Relaxed structures: In0.4375Al0.5625P/Zn0.75Mg0.25S0.25Se0.75 on Ge(110)

Each layer is strained to the substrate's lattice, and an alloy is one quasirandom cell.

A superlattice of the two layers (Al18In14Mg8P32S8Se24Zn24), relaxed in r2SCAN:
128
Lattice="7.9903 0 0 0 11.3 0 0 0 31.897" pbc="T T T"
P 2.002 9.826 0.899
P 5.994 9.774 0.946
P 2.115 4.269 1.012
P 5.881 4.166 1.071
Al 4.012 5.604 1.134
In 7.976 5.575 1.104
In 4.021 11.283 1.092
In 7.971 11.276 1.114
In 2.023 8.51 3.049
P 4.102 1.456 3.144
P 7.889 1.485 3.141
In 2.016 2.904 3.121
Al 5.977 2.888 3.08
P 4.004 6.935 3.095
In 5.978 8.509 3.124
P 0.004 7.016 3.171
P 5.995 4.275 5.036
P 2.004 10.141 5.011
Al 4.024 0.102 5.072
Al 7.962 0.115 5.079
Al 4.029 5.645 5.08
Al 7.96 5.649 5.077
P 1.998 4.397 5.175
P 5.985 10.038 5.172
P 0.003 1.599 6.937
P 3.996 1.577 6.917
P 7.883 7.11 6.921
Al 2.013 2.906 6.996
Al 5.981 2.896 6.983
P 4.113 7.024 7.016
In 2.021 8.494 6.954
Al 5.98 8.5 6.991
P 2.097 4.267 8.918
P 5.995 9.816 8.934
In 4.033 0.097 8.985
In 7.956 0.098 8.994
P 5.898 4.154 9.013
Al 4.032 5.635 8.975
In 7.96 5.65 8.998
P 2 9.929 9.018
Al 5.979 2.897 11.048
P 3.999 6.896 10.999
P 4.11 1.465 11.114
P 7.885 1.5 11.108
In 2.02 2.905 11.059
P 0.004 6.992 11.145
In 2.027 8.493 11.078
In 5.97 8.49 11.09
Al 7.96 0.119 13.033
P 5.995 4.274 13.005
Al 4.029 5.658 13.018
P 2.006 10.159 13.011
Al 4.027 0.132 13.055
P 1.997 4.388 13.124
Al 7.958 5.649 13.067
P 5.987 10.046 13.124
P 3.989 1.524 14.949
Al 1.994 2.822 14.887
Al 5.992 2.801 14.879
P 4.113 7.11 14.896
P 7.871 7.079 14.946
In 1.977 8.474 14.899
Al 6.013 8.516 14.936
P 0 1.485 14.963
Zn 7.97 0.026 16.815
Se 1.984 4.29 16.832
Zn 4.027 5.708 16.756
Se 6.005 4.203 16.897
Zn 7.958 5.763 16.858
S 6.077 9.792 16.877
Mg 4.003 11.181 16.858
S 1.898 9.889 17.031
S 7.917 1.347 18.796
Mg 1.924 2.739 18.842
Se 3.993 7.045 18.814
Zn 6.058 8.377 18.794
Se 4.042 1.34 18.928
Zn 6.036 2.741 18.885
S 7.986 7.035 18.855
Zn 1.924 8.403 18.864
Se 1.979 4.322 20.811
Zn 4.019 5.672 20.847
Zn 7.966 5.715 20.804
Se 5.967 9.736 20.834
Mg 7.96 11.276 20.796
Se 6.014 4.221 20.853
Se 2.023 9.787 20.885
Zn 4.023 11.192 20.875
Mg 2.004 2.82 22.844
Se 4.056 1.324 22.852
Se 7.954 1.324 22.938
Zn 6.014 2.803 22.875
Se 7.983 7.036 22.872
Se 4.003 7.055 22.89
Zn 1.977 8.457 22.944
Zn 6.013 8.456 22.926
Se 6.006 4.201 24.891
Se 1.983 4.302 24.873
Zn 4.018 5.629 24.878
Zn 7.966 5.682 24.915
S 1.91 9.786 24.885
S 6.072 9.756 24.874
Mg 4.011 11.07 24.872
Zn 7.962 11.155 24.913
S 7.926 1.309 26.774
Mg 1.923 2.723 26.836
Se 4 7.061 26.848
S 7.98 7.052 26.818
Zn 1.926 8.397 26.788
Zn 6.058 8.393 26.784
Se 4.04 1.317 26.883
Zn 6.043 2.722 26.86
Zn 7.96 5.705 28.741
Se 6.017 4.211 28.835
Se 1.973 4.321 28.796
Zn 4.023 5.635 28.845
Se 5.963 9.713 28.842
Se 2.023 9.766 28.824
Zn 4.023 11.16 28.833
Mg 7.954 11.261 28.797
Se 4.061 1.384 30.755
Se 7.925 1.477 30.837
Se 7.986 7.057 30.792
Mg 2.028 2.893 30.874
Zn 2.017 8.468 30.917
Zn 5.961 2.947 30.977
Se 4.005 6.955 30.959
Zn 5.975 8.452 30.952
